Relaxed structures from a DFT study of Cl on C's site next to interstitial O in SiC (P63mc); 4H polytype, on the quasi-cubic site of C

They can include metastable forms, forms that only their symmetry keeps from distorting, and reference structures, such as a clean host or a free molecule. Many lattices were held, and may come from another functional. Learned potentials proposed many of the starting structures, and made any amorphous part.

A supercell with the defect (79 C, 1 Cl, 1 O and 80 Si atoms, net moment 1 μB), relaxed in HSE06:
161
Lattice="-6.1558 10.6622 0 7.6948 -2.6655 -10.0772 -12.3116 -5.3311 0" pbc="T T T"
Si -6.143 -0.001 -10.076
Si -1.552 2.644 -10.054
Si -3.1 5.327 -10.053
Si 4.613 -2.633 -10.041
Si -9.208 -0.006 -10.048
Si 1.567 2.645 -10.041
Si -10.765 2.684 -10.049
C -6.156 -5.33 -8.19
C -3.081 -5.335 -8.188
C -7.694 -2.664 -8.187
C -4.625 -2.665 -8.194
C -1.536 -2.663 -8.179
C 1.56 -2.658 -8.212
C 4.624 -2.649 -8.165
C -9.225 -0.001 -8.169
C -6.153 -0.001 -8.186
C -3.09 0.008 -8.214
C 0.018 0.014 -8.212
C 3.084 0.003 -8.186
C -10.77 2.668 -8.172
C -7.692 2.664 -8.191
C -4.618 2.664 -8.186
C -1.545 2.657 -8.171
C 1.556 2.663 -8.165
C -6.155 5.315 -8.215
C -3.087 5.329 -8.171
C 0.001 5.329 -8.195
Si -4.626 -6.221 -7.552
Si -6.164 -3.557 -7.559
Si -3.107 -3.569 -7.587
Si 0.044 -3.579 -7.631
Si -4.619 -0.886 -7.567
Si 1.546 -0.885 -7.566
Si -1.537 -0.838 -7.631
Si -9.228 1.779 -7.552
Si -6.155 1.775 -7.559
Si -3.086 1.774 -7.552
Si 0.007 1.785 -7.558
Si -7.692 4.437 -7.569
Si -4.622 4.436 -7.552
Si -1.541 4.44 -7.554
Si 1.541 4.444 -7.552
Si -3.066 7.11 -7.556
Si 0 7.105 -7.554
Si -7.689 -0.891 -7.549
Si 4.621 -0.881 -7.542
Si 3.085 1.776 -7.545
C -1.536 -0.835 -5.758
C -6.109 7.085 -5.758
C -7.688 -6.216 -5.654
C -9.237 -3.552 -5.659
C -6.167 -3.558 -5.672
C -3.099 -3.565 -5.662
C -10.775 -0.884 -5.661
C -7.696 -0.889 -5.657
C -4.621 -0.883 -5.678
C 1.544 -0.885 -5.667
C -12.313 1.768 -5.665
C -9.232 1.777 -5.66
C -6.157 1.776 -5.665
C -3.084 1.766 -5.653
C 0.002 1.788 -5.669
C -10.782 4.435 -5.669
C -7.69 4.435 -5.681
C -4.627 4.444 -5.653
C -1.547 4.436 -5.659
C -3.065 7.107 -5.668
Si -1.512 -2.649 -5.492
Si 0.017 0.024 -5.054
Si -4.586 8 -5.053
Si -9.218 -5.324 -5.033
Si -6.15 -5.328 -5.019
Si -10.771 -2.656 -5.035
Si -7.704 -2.666 -5.034
Si -4.657 -2.642 -5.043
Si -9.235 0.002 -5.036
Si -6.16 0.004 -5.039
Si -3.084 -0.013 -5.045
Si -13.838 2.668 -5.034
Si -10.777 2.654 -5.039
Si -7.691 2.661 -5.039
Si -4.62 2.664 -5.039
Si -1.543 2.66 -5.034
Si -9.233 5.284 -5.043
Si -6.169 5.334 -5.046
Si -3.082 5.333 -5.034
Si -0.006 5.325 -5.036
Cl -1.071 -2.395 -3.46
C -9.195 -5.312 -3.158
C -4.808 -2.613 -3.195
C 0.047 0.114 -3.168
C -10.795 2.608 -3.153
C -7.685 2.646 -3.15
C -4.617 2.665 -3.151
C -9.28 5.135 -3.196
C -4.492 7.98 -3.169
C -7.752 -2.66 -3.148
C -10.776 -2.632 -3.149
C -3.07 -0.066 -3.143
C -12.331 -0.023 -3.149
C -9.238 0.006 -3.148
C -6.17 0.016 -3.149
C -1.557 2.649 -3.145
C -13.806 2.663 -3.149
C -12.276 5.342 -3.139
C -3.09 5.328 -3.145
C -6.205 5.372 -3.142
Si -10.719 -4.399 -2.513
Si -7.664 -4.437 -2.531
Si -12.327 -1.789 -2.522
Si -9.257 -1.763 -2.521
Si -6.257 -1.752 -2.529
Si -13.852 0.891 -2.522
Si -10.795 0.858 -2.525
Si -7.697 0.89 -2.523
Si -4.618 0.883 -2.521
Si -1.533 0.873 -2.509
Si -9.261 3.451 -2.531
Si -15.319 3.575 -2.514
Si -12.288 3.563 -2.526
Si -6.16 3.557 -2.521
Si -3.078 3.555 -2.52
Si -4.622 6.233 -2.51
Si -10.681 6.267 -2.526
Si -3.333 -1.802 -2.395
Si -7.84 6.008 -2.395
O -8.967 7.26 -2.362
Si -5.577 9.215 -2.33
C -10.761 -4.427 -0.613
C -12.314 -1.78 -0.623
C -9.238 -1.774 -0.622
C -6.172 -1.772 -0.629
C -13.848 0.889 -0.624
C -10.778 0.879 -0.625
C -7.695 0.888 -0.624
C -4.611 0.898 -0.627
C -1.533 0.888 -0.613
C -9.236 3.533 -0.63
C -15.368 3.552 -0.615
C -12.306 3.556 -0.629
C -6.143 3.552 -0.627
C -3.075 3.556 -0.623
C -13.842 6.218 -0.633
C -10.768 6.22 -0.613
C -4.611 6.222 -0.613
C -6.134 8.895 -0.593
C -7.662 6.155 -0.547
C -9.271 8.943 -0.547
Si -10.775 -2.66 0
Si -7.7 -2.675 -0.019
Si -15.384 0.001 -0.001
Si -12.318 -0.005 -0.01
Si -9.237 -0.001 -0.012
Si -6.15 0.003 -0.017
Si -10.782 2.661 -0.019
Si -7.687 2.668 -0.018
Si -4.611 2.667 -0.003
Si -1.539 2.666 -0.002
Si -15.38 5.331 -0.006
Si -12.305 5.332 -0.008
Si -7.708 7.986 -0.016
